Relaxed crystal structures

Sr(SCN)2 (C2/c), relaxed in r2SCAN:
{"group": "C2/c", "cell": {"a": 10.011, "b": 6.614, "c": 8.126, "beta": 90.48}, "sites": [["Sr", "4e", 0, 0.0949, 0.25], ["S", "8f", 0.2012, 0.5498, 0.823], ["C", "8f", 0.1183, 0.3594, 0.8958], ["N", "8f", 0.0593, 0.2187, 0.9467]]}

K2SrCl4 (I-42d), relaxed in r2SCAN:
{"group": "I-42d", "cell": {"a": 9.083, "c": 9.327}, "sites": [["Sr", "4a", 0, 0, 0], ["K", "8d", 0.6111, 0.25, 0.125], ["Cl", "16e", 0.0663, 0.8144, 0.2943]]}

Rb2SrCl4 (I-42d), relaxed in r2SCAN:
{"group": "I-42d", "cell": {"a": 9.265, "c": 9.745}, "sites": [["Sr", "4a", 0, 0, 0], ["Rb", "8d", 0.6082, 0.25, 0.125], ["Cl", "16e", 0.0679, 0.8088, 0.2892]]}

Rb2SrBr4 (C2), relaxed in r2SCAN:
{"group": "C2", "cell": {"a": 13.43, "b": 9.564, "c": 10.113, "beta": 129.78}, "sites": [["Rb", "2a", 0, 0, 0], ["Rb", "2b", 0, 0.2339, 0.5], ["Rb", "4c", 0.2362, 0.8546, 0.5816], ["Sr", "4c", 0.1584, 0.6147, 0.9331], ["Br", "4c", 0.0773, 0.3005, 0.8823], ["Br", "4c", 0.0922, 0.9219, 0.767], ["Br", "4c", 0.1465, 0.6665, 0.2281], ["Br", "4c", 0.1873, 0.538, 0.6664]]}

Rb2SrCl4 (C2), relaxed in r2SCAN:
{"group": "C2", "cell": {"a": 12.794, "b": 9.075, "c": 9.639, "beta": 129.8}, "sites": [["Rb", "2a", 0, 0, 0], ["Rb", "2b", 0, 0.232, 0.5], ["Rb", "4c", 0.2357, 0.852, 0.5811], ["Sr", "4c", 0.1569, 0.6131, 0.9325], ["Cl", "4c", 0.0802, 0.298, 0.8843], ["Cl", "4c", 0.0943, 0.9206, 0.7691], ["Cl", "4c", 0.144, 0.6643, 0.226], ["Cl", "4c", 0.1865, 0.5348, 0.6681]]}

K2SrBr4 (I-42d), relaxed in r2SCAN:
{"group": "I-42d", "cell": {"a": 9.581, "c": 9.846}, "sites": [["Sr", "4a", 0, 0, 0], ["K", "8d", 0.6127, 0.25, 0.125], ["Br", "16e", 0.0656, 0.8134, 0.2969]]}

K2SrBr3Cl (C2), relaxed in r2SCAN:
{"group": "C2", "cell": {"a": 13.379, "b": 9.758, "c": 9.386, "beta": 134.35}, "sites": [["Sr", "2a", 0, 0, 0], ["Sr", "2b", 0, 0.7828, 0.5], ["K", "4c", 0.2495, 0.1265, 0.6358], ["K", "4c", 0.3926, 0.8709, 0.1484], ["Br", "4c", 0.8152, 0.2991, 0.7519], ["Br", "4c", 0.9294, 0.7053, 0.1182], ["Br", "4c", 0.8102, 0.4531, 0.3794], ["Cl", "4c", 0.9454, 0.0465, 0.258]]}

K2SrBr3Cl (P-4), relaxed in r2SCAN:
{"group": "P-4", "cell": {"a": 9.472, "c": 9.724}, "sites": [["Sr", "1a", 0, 0, 0], ["Sr", "1d", 0.5, 0.5, 0.5], ["Sr", "2g", 0, 0.5, 0.2596], ["K", "4h", 0.6161, 0.2494, 0.1241], ["K", "4h", 0.1084, 0.7592, 0.6217], ["Cl", "4h", 0.0605, 0.8089, 0.2978], ["Br", "4h", 0.5666, 0.3143, 0.7946], ["Br", "4h", 0.4334, 0.8161, 0.45], ["Br", "4h", 0.9325, 0.3125, 0.9543]]}

K2SrBr3Cl (P-4), relaxed in r2SCAN:
{"group": "P-4", "cell": {"a": 13.408, "c": 9.836}, "sites": [["K", "4h", 0.0634, 0.187, 0.378], ["K", "4h", 0.0703, 0.6818, 0.8842], ["K", "4h", 0.1668, 0.4354, 0.1384], ["K", "4h", 0.3228, 0.5736, 0.6213], ["Sr", "1a", 0, 0, 0], ["Sr", "1c", 0.5, 0.5, 0], ["Sr", "2g", 0, 0.5, 0.5667], ["Sr", "4h", 0.246, 0.2542, 0.7693], ["Br", "4h", 0.059, 0.1272, 0.7071], ["Br", "4h", 0.12, 0.1933, 0.0514], ["Br", "4h", 0.1235, 0.6896, 0.5521], ["Br", "4h", 0.1846, 0.3812, 0.4715], ["Br", "4h", 0.3141, 0.6303, 0.9464], ["Br", "4h", 0.3737, 0.562, 0.2927], ["Cl", "4h", 0.0725, 0.6375, 0.1939], ["Cl", "4h", 0.1208, 0.438, 0.8144]]}

SrP2N4 (P21), relaxed in r2SCAN:
{"group": "P2_1", "cell": {"a": 8.16, "b": 8.521, "c": 4.941, "beta": 91.36}, "sites": [["Sr", "2a", 0.5033, 0.0035, 0.256], ["Sr", "2a", 0.0289, 1, 0.1972], ["P", "2a", 0.191, 0.8321, 0.7153], ["P", "2a", 0.8078, 0.8353, 0.7416], ["P", "2a", 0.6965, 0.6661, 0.235], ["P", "2a", 0.6833, 0.1682, 0.7934], ["N", "2a", 0.2615, 0.1872, 0.441], ["N", "2a", 0.743, 0.3018, 0.5854], ["N", "2a", 0.3054, 0.4891, 0.3165], ["N", "2a", 0.2825, 0.9828, 0.8521], ["N", "2a", 0.1857, 0.2802, 0.9399], ["N", "2a", 0.219, 0.6808, 0.914], ["N", "2a", 0.4916, 0.2101, 0.8513], ["N", "2a", 0.9971, 0.8804, 0.6799]]}

K2SrBr3Cl (Pmc21), relaxed in r2SCAN:
{"group": "Pmc2_1", "cell": {"a": 4.582, "b": 8.053, "c": 13.497}, "sites": [["Sr", "2a", 0, 0.7282, 0], ["K", "2b", 0.5, 0.8244, 0.3255], ["K", "2b", 0.5, 0.6792, 0.6778], ["Br", "2b", 0.5, 0.9727, 0.0493], ["Cl", "2b", 0.5, 0.507, 0.9639], ["Br", "2a", 0, 0.6036, 0.2118], ["Br", "2a", 0, 0.8873, 0.7979]]}

K2SrBr3Cl (Pnnm), relaxed in r2SCAN:
{"group": "Pnnm", "cell": {"a": 8.042, "b": 13.556, "c": 9.159}, "sites": [["Sr", "4e", 0, 0, 0.243], ["K", "4g", 0.0777, 0.3202, 0], ["K", "4g", 0.4318, 0.8276, 0], ["Cl", "4g", 0.2292, 0.0404, 0], ["Br", "4g", 0.2624, 0.5445, 0], ["Br", "8h", 0.8592, 0.2065, 0.2479]]}
